Relaxed structures: Im-3m Ta(110) on I4/mmm Ba2ZnN2(001)

9 cells of Ta(110) on 4 of Ba2ZnN2(001), with [1-1-1] along [010]; the film is strained by +2.8% and −3.1% in the plane and +0.2% along its normal. The learned potential PET-MAD placed the film on the substrate, for up to three pairs of terminations. DFT then relaxed up to 6 Å on each side of the interface, with the rest of the substrate held and the rest of the film rigid, and the same atoms of each slab alone.

The interface (Ba32N32Ta45Zn16), relaxed in r2SCAN+rVV10:
125
Lattice="8.2916 0 0 0 8.2916 0 0 0 50.4" pbc="T T F"
Ba 0.011 4.144 7.55
Ba 4.156 4.144 7.55
Ba 0.011 8.29 7.55
Ba 4.156 8.29 7.55
N 2.083 2.071 7.937
N 6.229 2.071 7.937
N 2.083 6.216 7.937
N 6.229 6.216 7.937
Zn 2.076 2.073 9.742
Zn 6.222 2.073 9.742
Zn 2.076 6.219 9.742
Zn 6.222 6.219 9.742
N 2.069 2.079 11.559
N 6.215 2.079 11.559
N 2.069 6.224 11.559
N 6.215 6.224 11.559
Ba 4.143 4.145 11.7
Ba 8.289 4.145 11.7
Ba 4.143 8.291 11.7
Ba 8.289 8.291 11.7
Ba 2.073 2.073 14.134
Ba 6.219 2.073 14.134
Ba 2.073 6.219 14.134
Ba 6.219 6.219 14.134
N 0 0 14.316
N 4.146 0 14.316
N 0 4.146 14.316
N 4.146 4.146 14.316
Zn 0 0 16.14
Zn 4.146 0 16.14
Zn 0 4.146 16.14
Zn 4.146 4.146 16.14
N 0 0 17.964
N 4.146 0 17.964
N 0 4.146 17.964
N 4.146 4.146 17.964
Ba 2.073 2.073 18.146
Ba 6.219 2.073 18.146
Ba 2.073 6.219 18.146
Ba 6.219 6.219 18.146
Ba 0 0 20.591
Ba 4.146 0 20.591
Ba 0 4.146 20.591
Ba 4.146 4.146 20.591
N 2.073 2.073 20.773
N 6.219 2.073 20.773
N 2.073 6.219 20.773
N 6.219 6.219 20.773
Zn 2.073 2.073 22.597
Zn 6.219 2.073 22.597
Zn 2.073 6.219 22.597
Zn 6.219 6.219 22.597
N 2.073 2.073 24.421
N 6.219 2.073 24.421
N 2.073 6.219 24.421
N 6.219 6.219 24.421
Ba 0 0 24.603
Ba 4.146 0 24.603
Ba 0 4.146 24.603
Ba 4.146 4.146 24.603
Ba 2.059 2.05 26.993
Ba 6.177 2.07 27.045
N 3.977 3.915 27.104
Ba 2.075 6.182 27.053
Ba 6.29 6.303 27.065
N 8.26 4.154 27.311
N 8.289 8.227 27.371
N 4.157 8.268 27.369
Zn 4.39 4.422 28.817
Zn 8.196 4.113 29.111
Zn 0.149 0.058 29.163
Zn 4.076 8.214 29.18
Ba 2.296 2.36 30.529
Ba 6.221 1.952 30.782
Ba 2.131 6.119 30.93
N 0.329 0.286 31.003
N 8.287 3.974 30.981
Ba 6.302 6.186 30.997
N 3.928 0.174 31.057
N 4.227 4.275 32.592
Ta 0.612 0.494 32.933
Ta 0.077 3.701 32.925
Ta 3.597 0.343 33
Ta 2.776 3.327 33.657
Ta 5.688 3.342 33.73
Ta 4.414 5.98 33.763
Ta 7.228 6.236 33.848
Ta 6.253 0.589 33.875
Ta 1.645 6.219 33.861
Ta 1.63 1.924 35.805
Ta 4.38 1.95 35.882
Ta 0.719 4.681 35.899
Ta 7.191 2.058 35.958
Ta 3.467 4.706 36.012
Ta 6.25 4.792 36.018
Ta 2.604 7.532 35.963
Ta 5.34 7.522 36.023
Ta 8.139 7.572 35.973
Ta 0.715 0.603 38.295
Ta 3.478 0.603 38.295
Ta 6.242 0.603 38.295
Ta 2.557 3.367 38.295
Ta 5.321 3.367 38.295
Ta 8.085 3.367 38.295
Ta 1.636 6.131 38.295
Ta 4.4 6.131 38.295
Ta 7.164 6.131 38.295
Ta 1.636 1.985 40.66
Ta 4.4 1.985 40.66
Ta 7.164 1.985 40.66
Ta 0.715 4.748 40.66
Ta 3.479 4.748 40.66
Ta 6.243 4.748 40.66
Ta 2.558 7.512 40.66
Ta 5.322 7.512 40.66
Ta 8.085 7.512 40.66
Ta 0.717 0.602 42.868
Ta 3.48 0.602 42.868
Ta 6.244 0.602 42.868
Ta 2.559 3.366 42.868
Ta 5.323 3.366 42.868
Ta 8.087 3.366 42.868
Ta 1.638 6.13 42.868
Ta 4.402 6.13 42.868
Ta 7.166 6.13 42.868

The strained slab of Im-3m Ta(110) alone (Ta45), relaxed in r2SCAN+rVV10:
45
Lattice="8.2916 0 0 0 8.2916 0 0 0 22.4" pbc="T T F"
Ta 0.755 0.599 6.637
Ta 3.519 0.6 6.637
Ta 6.283 0.599 6.637
Ta 2.598 3.364 6.637
Ta 5.362 3.364 6.637
Ta 8.125 3.362 6.637
Ta 1.676 6.127 6.637
Ta 4.44 6.127 6.637
Ta 7.204 6.126 6.637
Ta 1.676 1.981 8.882
Ta 4.44 1.982 8.882
Ta 7.204 1.981 8.882
Ta 0.755 4.745 8.882
Ta 3.519 4.745 8.882
Ta 6.283 4.745 8.882
Ta 2.598 7.509 8.882
Ta 5.362 7.509 8.882
Ta 8.125 7.509 8.882
Ta 0.755 0.599 11.202
Ta 3.519 0.599 11.202
Ta 6.283 0.599 11.202
Ta 2.598 3.363 11.202
Ta 5.362 3.363 11.202
Ta 8.125 3.363 11.202
Ta 1.676 6.127 11.202
Ta 4.44 6.127 11.202
Ta 7.204 6.127 11.202
Ta 1.677 1.981 13.567
Ta 4.441 1.981 13.567
Ta 7.205 1.981 13.567
Ta 0.756 4.745 13.567
Ta 3.519 4.745 13.567
Ta 6.283 4.745 13.567
Ta 2.598 7.509 13.567
Ta 5.362 7.509 13.567
Ta 8.126 7.509 13.567
Ta 0.757 0.598 15.774
Ta 3.521 0.598 15.774
Ta 6.285 0.598 15.774
Ta 2.6 3.362 15.774
Ta 5.364 3.362 15.774
Ta 8.127 3.362 15.774
Ta 1.678 6.126 15.774
Ta 4.442 6.126 15.774
Ta 7.206 6.126 15.774
